Relaxed surfaces of KBa3Cu8S8 (C2/m)

Miller indices refer to the conventional cell with roughly a = 10.9 Å, b = 10.9 Å, c = 6.9 Å, beta = 113.2°. A slab's termination, or an adsorbate's site, needn't be the most stable one. Unless it was free, the lattice is the bulk crystal's, which may come from another functional.

A (11-1) slab with H added as an adsorbate (6 Ba, 16 Cu, 1 H, 2 K and 16 S atoms), relaxed in RPBE with the first 28 atoms held:
41
Lattice="7.9248 0 0 -1.9864 8.7604 0 0 0 26.004" pbc="T T F"
S 1.973 5.304 7.139
Cu 1.92 7.693 7.089
S 1.997 0.148 7.249
S 5.935 5.327 7.161
Cu 5.988 7.731 7.15
S 5.921 0.037 7.377
Ba 3.955 2.861 7.533
Ba -0.007 2.691 7.621
Cu 3.95 6.326 8.009
Cu -0.002 6.138 8.077
Cu 1.991 5.043 9.593
Cu 5.926 5.06 9.597
S 1.999 2.668 10.052
S 5.924 2.7 10.083
K 0 0 10.311
Ba 3.962 0 10.311
S 0.015 6.06 10.539
S 3.939 6.092 10.571
Cu 0.012 3.701 11.025
Cu 3.947 3.717 11.03
Cu 1.985 2.364 12.474
Cu 5.939 2.367 12.493
S 5.924 0.009 13.042
S 0.013 8.748 13.022
Ba 1.978 6.073 13.223
Ba 5.94 6.073 13.223
S 0.017 3.377 13.404
S 3.942 3.398 13.424
Cu 0.034 1.029 13.572
Cu 4.035 1.115 14.127
Cu 1.784 0.08 15.348
Cu 6.248 0.385 15.314
Ba 1.875 3.192 15.936
S 3.815 5.686 16.252
S -0.348 5.765 16.297
S 3.838 0.756 16.466
Cu 5.56 7.155 16.538
Cu 2.793 7.555 16.617
S 0.038 0.644 16.743
H 0.569 6.542 16.936
K 5.785 3.217 17.261

A (11-1) slab with H added as an adsorbate (6 Ba, 16 Cu, 1 H, 2 K and 16 S atoms), relaxed in RPBE with the first 28 atoms held:
41
Lattice="7.9248 0 0 -1.9864 8.7604 0 0 0 26.004" pbc="T T F"
S 1.973 5.304 7.139
Cu 1.92 7.693 7.089
S 1.997 0.148 7.249
S 5.935 5.327 7.161
Cu 5.988 7.731 7.15
S 5.921 0.037 7.377
Ba 3.955 2.861 7.533
Ba -0.007 2.691 7.621
Cu 3.95 6.326 8.009
Cu -0.002 6.138 8.077
Cu 1.991 5.043 9.593
Cu 5.926 5.06 9.597
S 1.999 2.668 10.052
S 5.924 2.7 10.083
K 0 0 10.311
Ba 3.962 0 10.311
S 0.015 6.06 10.539
S 3.939 6.092 10.571
Cu 0.012 3.701 11.025
Cu 3.947 3.717 11.03
Cu 1.985 2.364 12.474
Cu 5.939 2.367 12.493
S 5.924 0.009 13.042
S 0.013 8.748 13.022
Ba 1.978 6.073 13.223
Ba 5.94 6.073 13.223
S 0.017 3.377 13.404
S 3.942 3.398 13.424
Cu 0.009 1.046 13.5
Cu 1.869 0.136 15.21
Cu 5.957 0.444 15.166
Ba 3.938 3.304 16.386
S 1.981 5.759 16.445
S 5.728 5.855 16.42
Cu -0.096 6.389 16.38
K -0.08 3.26 16.729
Cu 5.774 8.095 16.87
Cu 3.064 7.573 16.958
S 1.773 0.79 17.337
S 5.933 0.803 17.326
H 2.878 0.125 17.775

A (11-1) slab with H added as an adsorbate (6 Ba, 16 Cu, 1 H, 2 K and 16 S atoms), relaxed in RPBE with the first 28 atoms held:
41
Lattice="7.9248 0 0 -1.9864 8.7604 0 0 0 26.004" pbc="T T F"
S 0.024 0.784 7.099
S 3.934 0.8 7.074
K 5.95 3.409 7.11
Cu 2.033 7.21 7.112
Cu 5.869 7.193 7.133
S 3.934 6.007 7.398
S 0.007 6.111 7.461
Ba 1.991 3.234 7.566
Cu 5.935 0.028 7.995
Cu -0.003 8.544 7.989
Cu 3.956 1.023 9.532
Cu 0.003 1.019 9.55
S 0.017 3.377 10.1
S 3.942 3.398 10.08
Ba 1.978 6.073 10.281
Ba 5.94 6.073 10.281
S 5.924 0.009 10.462
S 0.013 8.748 10.482
Cu 1.985 2.364 11.03
Cu 5.939 2.367 11.011
Cu 0.012 3.701 12.479
Cu 3.947 3.717 12.474
S 3.939 6.092 12.933
S 0.015 6.06 12.965
K 0 0 13.193
Ba 3.962 0 13.193
S 5.924 2.7 13.421
S 1.999 2.668 13.452
Cu 1.979 5.007 13.785
Cu 5.951 5.027 13.908
Cu 3.919 6.038 15.207
Cu 0.073 6.045 15.294
Ba -0.029 2.895 15.932
S 2.028 0.466 16.023
Ba 4.005 2.965 16.042
S 5.984 5.534 16.372
S 1.977 5.501 16.482
Cu 5.266 7.621 16.702
Cu 2.692 7.592 16.792
S 5.953 0.615 17.018
H 0.111 8.541 17.189

A (11-1) slab (6 Ba, 16 Cu, 2 K and 16 S atoms), relaxed in RPBE with the first 28 atoms held:
40
Lattice="7.9248 0 0 -1.9864 8.7604 0 0 0 26.004" pbc="T T F"
S 1.973 5.304 7.139
Cu 1.92 7.693 7.089
S 1.997 0.148 7.249
S 5.935 5.327 7.161
Cu 5.988 7.731 7.15
S 5.921 0.037 7.377
Ba 3.955 2.861 7.533
Ba -0.007 2.691 7.621
Cu 3.95 6.326 8.009
Cu -0.002 6.138 8.077
Cu 1.991 5.043 9.593
Cu 5.926 5.06 9.597
S 1.999 2.668 10.052
S 5.924 2.7 10.083
K 0 0 10.311
Ba 3.962 0 10.311
S 0.015 6.06 10.539
S 3.939 6.092 10.571
Cu 0.012 3.701 11.025
Cu 3.947 3.717 11.03
Cu 1.985 2.364 12.474
Cu 5.939 2.367 12.493
S 5.924 0.009 13.042
S 0.013 8.748 13.022
Ba 1.978 6.073 13.223
Ba 5.94 6.073 13.223
S 0.017 3.377 13.404
S 3.942 3.398 13.424
Cu 0.004 0.986 14
Cu 3.953 0.983 14.014
Cu 5.934 0.029 15.532
Cu -0.005 8.535 15.528
Ba 1.991 3.235 15.937
S 0.004 6.107 16.046
S 3.932 6 16.111
S 0.024 0.78 16.425
S 3.93 0.796 16.448
K 5.949 3.414 16.402
Cu 2.033 7.203 16.4
Cu 5.864 7.187 16.376

A (11-1) slab with CH3 added as an adsorbate (6 Ba, 1 C, 16 Cu, 3 H, 2 K and 16 S atoms), relaxed in RPBE with the first 28 atoms held:
44
Lattice="7.9248 0 0 -1.9864 8.7604 0 0 0 26.004" pbc="T T F"
S 1.973 5.304 7.139
Cu 1.92 7.693 7.089
S 1.997 0.148 7.249
S 5.935 5.327 7.161
Cu 5.988 7.731 7.15
S 5.921 0.037 7.377
Ba 3.955 2.861 7.533
Ba -0.007 2.691 7.621
Cu 3.95 6.326 8.009
Cu -0.002 6.138 8.077
Cu 1.991 5.043 9.593
Cu 5.926 5.06 9.597
S 1.999 2.668 10.052
S 5.924 2.7 10.083
K 0 0 10.311
Ba 3.962 0 10.311
S 0.015 6.06 10.539
S 3.939 6.092 10.571
Cu 0.012 3.701 11.025
Cu 3.947 3.717 11.03
Cu 1.985 2.364 12.474
Cu 5.939 2.367 12.493
S 5.924 0.009 13.042
S 0.013 8.748 13.022
Ba 1.978 6.073 13.223
Ba 5.94 6.073 13.223
S 0.017 3.377 13.404
S 3.942 3.398 13.424
Cu 0.011 1.028 13.555
Cu 5.696 0.615 15.094
Cu 1.963 0.044 15.258
Ba 3.589 3.368 16.361
S 1.66 5.85 16.412
S 5.377 6.013 16.385
Cu -0.425 6.42 16.356
K -0.461 3.336 16.662
Cu 5.507 8.282 16.692
Cu 2.577 7.784 16.777
S 5.541 0.943 17.248
S 1.412 0.957 17.228
H 0.14 7.925 18.735
C 2.075 0.256 18.804
H 3.078 0.652 18.999
H 1.383 0.545 19.604

A (11-1) slab with CH3 added as an adsorbate (6 Ba, 1 C, 16 Cu, 3 H, 2 K and 16 S atoms), relaxed in RPBE with the first 28 atoms held:
44
Lattice="7.9248 0 0 -1.9864 8.7604 0 0 0 26.004" pbc="T T F"
S 0.024 0.784 7.099
S 3.934 0.8 7.074
K 5.95 3.409 7.11
Cu 2.033 7.21 7.112
Cu 5.869 7.193 7.133
S 3.934 6.007 7.398
S 0.007 6.111 7.461
Ba 1.991 3.234 7.566
Cu 5.935 0.028 7.995
Cu -0.003 8.544 7.989
Cu 3.956 1.023 9.532
Cu 0.003 1.019 9.55
S 0.017 3.377 10.1
S 3.942 3.398 10.08
Ba 1.978 6.073 10.281
Ba 5.94 6.073 10.281
S 5.924 0.009 10.462
S 0.013 8.748 10.482
Cu 1.985 2.364 11.03
Cu 5.939 2.367 11.011
Cu 0.012 3.701 12.479
Cu 3.947 3.717 12.474
S 3.939 6.092 12.933
S 0.015 6.06 12.965
K 0 0 13.193
Ba 3.962 0 13.193
S 5.924 2.7 13.421
S 1.999 2.668 13.452
Cu 5.979 4.995 13.56
Cu 2.02 5.104 14.065
Cu 4.438 6.176 15.122
Cu -0.304 6.034 15.312
Ba -0.162 2.851 15.947
Ba 3.865 3.022 15.998
S 5.745 0.345 16.225
S 1.717 5.295 16.442
Cu 2.614 7.275 16.481
Cu 5.721 7.933 16.549
S 5.872 5.544 16.714
S 1.725 0.468 16.836
C 2.195 0.07 18.58
H 0.201 7.743 18.714
H 3.208 0.443 18.778
H 1.485 0.528 19.28

A (11-1) slab (6 Ba, 16 Cu, 2 K and 16 S atoms), relaxed in RPBE with the first 28 atoms held:
40
Lattice="7.9248 0 0 -1.9864 8.7604 0 0 0 26.004" pbc="T T F"
S 0.024 0.784 7.099
S 3.934 0.8 7.074
K 5.95 3.409 7.11
Cu 2.033 7.21 7.112
Cu 5.869 7.193 7.133
S 3.934 6.007 7.398
S 0.007 6.111 7.461
Ba 1.991 3.234 7.566
Cu 5.935 0.028 7.995
Cu -0.003 8.544 7.989
Cu 3.956 1.023 9.532
Cu 0.003 1.019 9.55
S 0.017 3.377 10.1
S 3.942 3.398 10.08
Ba 1.978 6.073 10.281
Ba 5.94 6.073 10.281
S 5.924 0.009 10.462
S 0.013 8.748 10.482
Cu 1.985 2.364 11.03
Cu 5.939 2.367 11.011
Cu 0.012 3.701 12.479
Cu 3.947 3.717 12.474
S 3.939 6.092 12.933
S 0.015 6.06 12.965
K 0 0 13.193
Ba 3.962 0 13.193
S 5.924 2.7 13.421
S 1.999 2.668 13.452
Cu 2.038 5.14 13.963
Cu 5.862 5.184 13.974
Cu 0.004 6.23 15.393
Ba -0.006 2.748 15.871
Ba 3.957 2.928 15.95
S 5.929 0.082 16.25
Cu 3.963 6.422 16.193
S 2.002 0.22 16.288
S 1.949 5.325 16.396
S 5.978 5.344 16.383
Cu 6.026 7.821 16.42
Cu 1.891 7.782 16.48
